Relaxed structures: F-43m CdSe(100) on Fm-3m HgF2(100)

4 cells of CdSe(100) on 5 of HgF2(100), with [011] along [01-3]; the film is strained by +1.4% and +1.4% in the plane and −1.9% along its normal. The learned potential PET-MAD placed the film on the substrate, for up to three pairs of terminations. DFT then relaxed up to 6 Å on each side of the interface, with the rest of the substrate held and the rest of the film rigid, and the same atoms of each slab alone.

The interface (32 Cd, 80 F, 40 Hg and 32 Se atoms), relaxed in r2SCAN+rVV10:
184
Lattice="3.9174 7.8347 0 -7.8347 3.9174 0 0 0 60.48" pbc="T T F"
F -5.895 4.427 7.003
F -1.977 4.427 7.003
F 1.94 4.427 7.003
F -1.977 8.344 7.003
F 1.94 8.344 7.003
Hg -1.966 2.237 8.13
Hg -5.883 6.154 8.13
Hg -1.966 6.154 8.13
Hg 1.951 6.154 8.13
Hg -1.966 10.072 8.13
F -0.007 1.932 9.554
F -5.882 3.822 9.601
F -1.964 3.822 9.601
F -3.925 5.849 9.554
F -0.007 5.849 9.554
F -5.882 7.74 9.601
F -1.964 7.74 9.601
F 1.953 7.74 9.601
F -3.925 9.766 9.554
F -0.007 9.766 9.554
Hg -3.919 3.913 10.955
Hg -0.002 3.914 10.955
Hg -3.919 7.831 10.955
Hg -0.002 7.831 10.955
Hg 3.916 7.831 10.955
F -3.917 1.959 12.336
F 0 1.959 12.336
F -5.876 3.917 12.336
F -1.959 3.917 12.336
F 1.959 3.917 12.336
F -3.917 5.876 12.336
F 0 5.876 12.336
F -1.959 7.835 12.336
F 1.959 7.835 12.336
F -3.917 9.793 12.336
Hg -1.959 1.959 13.721
Hg -5.876 5.876 13.721
Hg -1.959 5.876 13.721
Hg 1.959 5.876 13.721
Hg -1.959 9.793 13.721
F -3.917 1.959 15.106
F 0 1.959 15.106
F -5.876 3.917 15.106
F -1.959 3.917 15.106
F 1.959 3.917 15.106
F -3.917 5.876 15.106
F 0 5.876 15.106
F -1.959 7.835 15.106
F 1.959 7.835 15.106
F -3.917 9.793 15.106
Hg 0 0 16.491
Hg -3.917 3.917 16.491
Hg 0 3.917 16.491
Hg -3.917 7.835 16.491
Hg 0 7.835 16.491
F -3.917 1.959 17.876
F 0 1.959 17.876
F -5.876 3.917 17.876
F -1.959 3.917 17.876
F 1.959 3.917 17.876
F -3.917 5.876 17.876
F 0 5.876 17.876
F -1.959 7.835 17.876
F 1.959 7.835 17.876
F -3.917 9.793 17.876
Hg -1.959 1.959 19.261
Hg -5.876 5.876 19.261
Hg -1.959 5.876 19.261
Hg 1.959 5.876 19.261
Hg -1.959 9.793 19.261
F -3.917 1.959 20.646
F 0 1.959 20.646
F -5.876 3.917 20.646
F -1.959 3.917 20.646
F 1.959 3.917 20.646
F -3.917 5.876 20.646
F 0 5.876 20.646
F -1.959 7.835 20.646
F 1.959 7.835 20.646
F -3.917 9.793 20.646
Hg 0 0 22.031
Hg -3.917 3.917 22.031
Hg 0 3.917 22.031
Hg -3.917 7.835 22.031
Hg 0 7.835 22.031
F -3.859 1.957 23.333
F -0.001 1.959 23.314
F -1.959 7.792 23.295
F -5.891 3.911 23.438
F -1.957 3.991 23.362
F 1.959 3.946 23.466
F -3.973 5.867 23.477
F 0.056 5.898 23.523
F 2.001 7.794 23.502
F -3.896 9.779 23.528
Hg -1.94 1.974 24.745
Hg -1.935 9.838 24.75
Hg -1.907 5.842 24.777
Hg -5.837 5.903 24.803
Hg 1.959 5.859 24.901
F -1.859 7.811 25.877
F 0.059 1.964 25.951
F -3.935 2.084 25.992
F -1.829 3.911 26.077
F -5.772 4.031 26.346
F -3.81 5.897 26.289
F 1.73 7.839 26.329
F -5.587 7.872 26.322
F -3.913 10.114 26.331
F 0.159 5.678 26.564
Hg -3.74 4.018 27.49
Hg -0.068 7.993 27.543
Hg -0.014 0.11 27.57
Hg -3.724 7.867 27.57
Hg 0.078 3.852 27.739
F -3.015 2.25 28.561
F -1.852 4.958 28.923
Se -1.917 8.629 29.116
Se -0.251 1.878 29.259
F -5.29 7.481 29.341
F 1.167 6.061 29.702
F -4.487 4.154 29.8
Cd -0.901 6.496 30.35
Cd -2.758 2.945 30.623
Cd -5.935 5.491 30.65
Cd -4.925 9.156 30.753
Se -3.448 10.992 31.938
Se 0.318 8.678 32.013
Se -1.561 4.741 32.149
Se -5.26 7.139 32.47
Cd 2.377 7.909 33.521
Cd -1.564 9.833 33.498
Cd 0.405 3.965 33.722
Cd -3.333 5.851 33.733
Se -0.556 2.009 35.126
Se -4.473 3.967 35.126
Se 1.403 5.926 35.126
Se -2.515 7.885 35.126
Cd -2.515 2.988 36.624
Cd -6.432 4.947 36.624
Cd -0.556 6.905 36.624
Cd -4.473 8.864 36.624
Se -1.535 4.947 38.122
Se -5.453 6.905 38.122
Se 0.423 8.864 38.122
Se -3.494 10.823 38.122
Cd 0.423 3.967 39.62
Cd -3.494 5.926 39.62
Cd 2.382 7.885 39.62
Cd -1.535 9.843 39.62
Se -0.556 2.009 41.118
Se -4.473 3.967 41.118
Se 1.403 5.926 41.118
Se -2.515 7.885 41.118
Cd -2.515 2.988 42.617
Cd -6.432 4.947 42.617
Cd -0.556 6.905 42.617
Cd -4.473 8.864 42.617
Se -1.535 4.947 44.115
Se -5.453 6.905 44.115
Se 0.423 8.864 44.115
Se -3.494 10.823 44.115
Cd 0.423 3.967 45.613
Cd -3.494 5.926 45.613
Cd 2.382 7.885 45.613
Cd -1.535 9.843 45.613
Se -0.556 2.009 47.111
Se -4.473 3.967 47.111
Se 1.403 5.926 47.111
Se -2.515 7.885 47.111
Cd -2.496 2.974 48.599
Cd -6.454 4.955 48.597
Cd -0.577 6.914 48.597
Cd -4.454 8.85 48.599
Se -1.54 4.947 50.114
Se -5.46 6.906 50.116
Se 0.416 8.864 50.116
Se -3.499 10.823 50.114
Cd 0.65 4.448 51.53
Cd -3.741 5.453 51.528
Cd 2.135 7.411 51.528
Cd -1.308 10.324 51.53
Se -4.44 3.951 53.4
Se 1.436 5.91 53.4

The strained slab of F-43m CdSe(100) alone (32 Cd and 32 Se atoms), relaxed in r2SCAN+rVV10:
64
Lattice="3.9174 7.8347 0 -7.8347 3.9174 0 0 0 38.4" pbc="T T F"
Se -0.521 2.015 6.918
Se -2.485 7.895 6.919
Cd -1.971 2.806 8.785
Cd -6.852 5.251 8.785
Cd -0.981 7.21 8.785
Cd -3.933 8.687 8.786
Se -1.477 5 10.205
Se -5.397 6.962 10.207
Se 0.479 8.919 10.206
Se -3.435 10.878 10.206
Cd 0.485 4.032 11.717
Cd -3.449 5.954 11.713
Cd 2.426 7.913 11.713
Cd -1.473 9.908 11.716
Se -0.504 2.057 13.208
Se -4.421 4.015 13.208
Se 1.455 5.974 13.208
Se -2.462 7.933 13.208
Cd -2.462 3.036 14.706
Cd -6.38 4.995 14.706
Cd -0.504 6.953 14.706
Cd -4.421 8.912 14.706
Se -1.483 4.995 16.204
Se -5.4 6.953 16.204
Se 0.476 8.912 16.204
Se -3.442 10.871 16.204
Cd 0.476 4.015 17.702
Cd -3.442 5.974 17.702
Cd 2.434 7.933 17.702
Cd -1.483 9.891 17.702
Se -0.504 2.057 19.2
Se -4.421 4.015 19.2
Se 1.455 5.974 19.2
Se -2.462 7.933 19.2
Cd -2.462 3.036 20.698
Cd -6.38 4.995 20.698
Cd -0.504 6.953 20.698
Cd -4.421 8.912 20.698
Se -1.483 4.995 22.196
Se -5.4 6.953 22.196
Se 0.476 8.912 22.196
Se -3.442 10.871 22.196
Cd 0.476 4.015 23.695
Cd -3.442 5.974 23.695
Cd 2.434 7.933 23.695
Cd -1.483 9.891 23.695
Se -0.504 2.057 25.193
Se -4.421 4.015 25.193
Se 1.455 5.974 25.193
Se -2.462 7.933 25.193
Cd -2.443 3.022 26.681
Cd -6.401 5.003 26.679
Cd -0.525 6.962 26.679
Cd -4.402 8.898 26.681
Se -1.488 4.995 28.195
Se -5.408 6.954 28.198
Se 0.468 8.912 28.198
Se -3.447 10.871 28.195
Cd 0.703 4.496 29.612
Cd -3.688 5.501 29.61
Cd 2.188 7.459 29.61
Cd -1.256 10.372 29.612
Se -4.388 3.999 31.481
Se 1.488 5.958 31.481

The interface (32 Cd, 80 F, 40 Hg and 32 Se atoms), relaxed in r2SCAN+rVV10:
184
Lattice="3.9174 7.8347 0 -7.8347 3.9174 0 0 0 57.6" pbc="T T F"
F -5.895 4.427 6.842
F -1.977 4.427 6.842
F 1.94 4.427 6.842
F -1.977 8.344 6.842
F 1.94 8.344 6.842
Hg -1.966 2.237 7.969
Hg -5.883 6.154 7.969
Hg -1.966 6.154 7.969
Hg 1.951 6.154 7.969
Hg -1.966 10.072 7.969
F -0.007 1.932 9.392
F -5.882 3.822 9.44
F -1.964 3.822 9.44
F -3.925 5.849 9.392
F -0.007 5.849 9.392
F -5.882 7.74 9.44
F -1.964 7.74 9.44
F 1.953 7.74 9.44
F -3.925 9.766 9.392
F -0.007 9.766 9.392
Hg -3.919 3.913 10.793
Hg -0.002 3.914 10.793
Hg -3.919 7.831 10.793
Hg -0.002 7.831 10.793
Hg 3.916 7.831 10.793
F -3.917 1.959 12.175
F 0 1.959 12.175
F -5.876 3.917 12.175
F -1.959 3.917 12.175
F 1.959 3.917 12.175
F -3.917 5.876 12.175
F 0 5.876 12.175
F -1.959 7.835 12.175
F 1.959 7.835 12.175
F -3.917 9.793 12.175
Hg -1.959 1.959 13.56
Hg -5.876 5.876 13.56
Hg -1.959 5.876 13.56
Hg 1.959 5.876 13.56
Hg -1.959 9.793 13.56
F -3.917 1.959 14.945
F 0 1.959 14.945
F -5.876 3.917 14.945
F -1.959 3.917 14.945
F 1.959 3.917 14.945
F -3.917 5.876 14.945
F 0 5.876 14.945
F -1.959 7.835 14.945
F 1.959 7.835 14.945
F -3.917 9.793 14.945
Hg 0 0 16.33
Hg -3.917 3.917 16.33
Hg 0 3.917 16.33
Hg -3.917 7.835 16.33
Hg 0 7.835 16.33
F -3.917 1.959 17.715
F 0 1.959 17.715
F -5.876 3.917 17.715
F -1.959 3.917 17.715
F 1.959 3.917 17.715
F -3.917 5.876 17.715
F 0 5.876 17.715
F -1.959 7.835 17.715
F 1.959 7.835 17.715
F -3.917 9.793 17.715
Hg -1.959 1.959 19.1
Hg -5.876 5.876 19.1
Hg -1.959 5.876 19.1
Hg 1.959 5.876 19.1
Hg -1.959 9.793 19.1
F -3.917 1.959 20.485
F 0 1.959 20.485
F -5.876 3.917 20.485
F -1.959 3.917 20.485
F 1.959 3.917 20.485
F -3.917 5.876 20.485
F 0 5.876 20.485
F -1.959 7.835 20.485
F 1.959 7.835 20.485
F -3.917 9.793 20.485
Hg 0 0 21.87
Hg -3.917 3.917 21.87
Hg 0 3.917 21.87
Hg -3.917 7.835 21.87
Hg 0 7.835 21.87
F -3.903 1.964 23.203
F -1.958 3.908 23.248
F -3.93 5.882 23.247
F 1.946 7.853 23.22
F -3.907 9.798 23.217
F -0.008 1.969 23.253
F 1.967 3.939 23.255
F -5.876 3.975 23.262
F 0.007 5.872 23.271
F -1.972 7.81 23.252
Hg -2.014 9.835 24.53
Hg -1.948 5.852 24.607
Hg 2.013 5.855 24.627
Hg -1.965 2.012 24.66
Hg -5.902 5.952 24.661
F -4.093 2.159 25.813
F 2.296 7.786 25.855
F -0.029 2.274 26.003
F -2.03 4.041 26.042
F -3.944 5.856 25.99
F -1.818 7.794 25.977
F -3.782 9.706 26.011
F -6.211 4.034 26.063
F 0.083 5.881 26.08
F -5.767 7.914 26.066
Hg 0.203 7.923 27.003
Hg -4.137 4.021 27.319
Hg -3.788 7.926 27.326
F -2.284 1.757 27.545
Hg -0.112 3.874 27.502
Hg 0.014 0.301 27.618
F -5.819 6.033 28.264
F 2.874 5.824 28.725
F -2.514 4.113 29.001
F 0.212 7.776 29.224
Se -5.312 2.912 29.462
Se -2.918 7.037 29.56
Cd -2.816 1.992 29.664
Cd -5.435 7.666 29.692
Se 0.064 4.8 29.834
Se -0.511 0.81 30.047
Cd 1.776 6.701 30.638
Cd -4.055 4.867 30.692
Cd -2.087 8.861 31.297
Cd -0.176 2.906 31.653
Se -5.842 5.789 32.643
Se -0.06 7.759 32.577
Se -4.188 9.787 32.599
Se -2.333 3.962 32.651
Cd -3.109 1.929 34.117
Cd -7.026 3.888 34.117
Cd -1.15 5.847 34.117
Cd -5.067 7.805 34.117
Se -1.15 0.95 35.615
Se -5.067 2.909 35.615
Se 0.809 4.867 35.615
Se -3.109 6.826 35.615
Cd -0.171 2.909 37.113
Cd -4.088 4.867 37.113
Cd 1.788 6.826 37.113
Cd -2.129 8.785 37.113
Se -2.129 3.888 38.611
Se -6.047 5.846 38.611
Se -0.171 7.805 38.611
Se -4.088 9.764 38.611
Cd -3.109 1.929 40.109
Cd -7.026 3.888 40.109
Cd -1.15 5.847 40.109
Cd -5.067 7.805 40.109
Se -1.15 0.95 41.607
Se -5.067 2.909 41.607
Se 0.809 4.867 41.607
Se -3.109 6.826 41.607
Cd -0.171 2.909 43.105
Cd -4.088 4.867 43.105
Cd 1.788 6.826 43.105
Cd -2.129 8.785 43.105
Se -2.129 3.888 44.603
Se -6.047 5.846 44.603
Se -0.171 7.805 44.603
Se -4.088 9.764 44.603
Cd -3.109 1.929 46.101
Cd -7.026 3.888 46.101
Cd -1.15 5.847 46.101
Cd -5.067 7.805 46.101
Se -1.14 0.941 47.588
Se -5.079 2.915 47.589
Se 0.797 4.873 47.589
Se -3.098 6.817 47.588
Cd -0.174 2.906 49.108
Cd -4.086 4.865 49.111
Cd 1.79 6.824 49.111
Cd -2.132 8.783 49.108
Se -2.243 3.662 50.64
Se -5.929 6.083 50.633
Se -0.053 8.041 50.633
Se -4.202 9.538 50.64
Cd -7.019 3.891 50.729
Cd -1.143 5.85 50.729

The strained slab of F-43m CdSe(100) alone (32 Cd and 32 Se atoms), relaxed in r2SCAN+rVV10:
64
Lattice="3.9174 7.8347 0 -7.8347 3.9174 0 0 0 34.56" pbc="T T F"
Cd -3.146 1.966 6.644
Cd -5.104 7.843 6.646
Se -0.95 0.87 6.748
Se -5.341 3.065 6.749
Se 0.535 5.024 6.749
Se -2.909 6.746 6.748
Cd -0.207 2.946 8.284
Cd -4.123 4.905 8.285
Cd 1.753 6.864 8.285
Cd -2.165 8.822 8.284
Se -2.171 3.912 9.799
Se -6.075 5.898 9.799
Se -0.199 7.856 9.799
Se -4.13 9.788 9.799
Cd -3.139 1.965 11.291
Cd -7.057 3.924 11.291
Cd -1.181 5.882 11.291
Cd -5.098 7.841 11.291
Se -1.181 0.986 12.789
Se -5.098 2.944 12.789
Se 0.778 4.903 12.789
Se -3.139 6.862 12.789
Cd -0.201 2.944 14.287
Cd -4.119 4.903 14.287
Cd 1.757 6.862 14.287
Cd -2.16 8.82 14.287
Se -2.16 3.924 15.785
Se -6.078 5.882 15.785
Se -0.201 7.841 15.785
Se -4.119 9.8 15.785
Cd -3.139 1.965 17.284
Cd -7.057 3.924 17.284
Cd -1.181 5.882 17.284
Cd -5.098 7.841 17.284
Se -1.181 0.986 18.782
Se -5.098 2.944 18.782
Se 0.778 4.903 18.782
Se -3.139 6.862 18.782
Cd -0.201 2.944 20.28
Cd -4.119 4.903 20.28
Cd 1.757 6.862 20.28
Cd -2.16 8.82 20.28
Se -2.16 3.924 21.778
Se -6.078 5.882 21.778
Se -0.201 7.841 21.778
Se -4.119 9.8 21.778
Cd -3.139 1.965 23.276
Cd -7.057 3.924 23.276
Cd -1.181 5.882 23.276
Cd -5.098 7.841 23.276
Se -1.171 0.976 24.762
Se -5.11 2.951 24.764
Se 0.766 4.909 24.764
Se -3.129 6.853 24.762
Cd -0.204 2.942 26.283
Cd -4.117 4.901 26.286
Cd 1.76 6.86 26.286
Cd -2.163 8.818 26.283
Se -2.274 3.698 27.815
Se -5.96 6.118 27.808
Se -0.084 8.077 27.808
Se -4.232 9.573 27.815
Cd -7.05 3.927 27.903
Cd -1.174 5.886 27.903
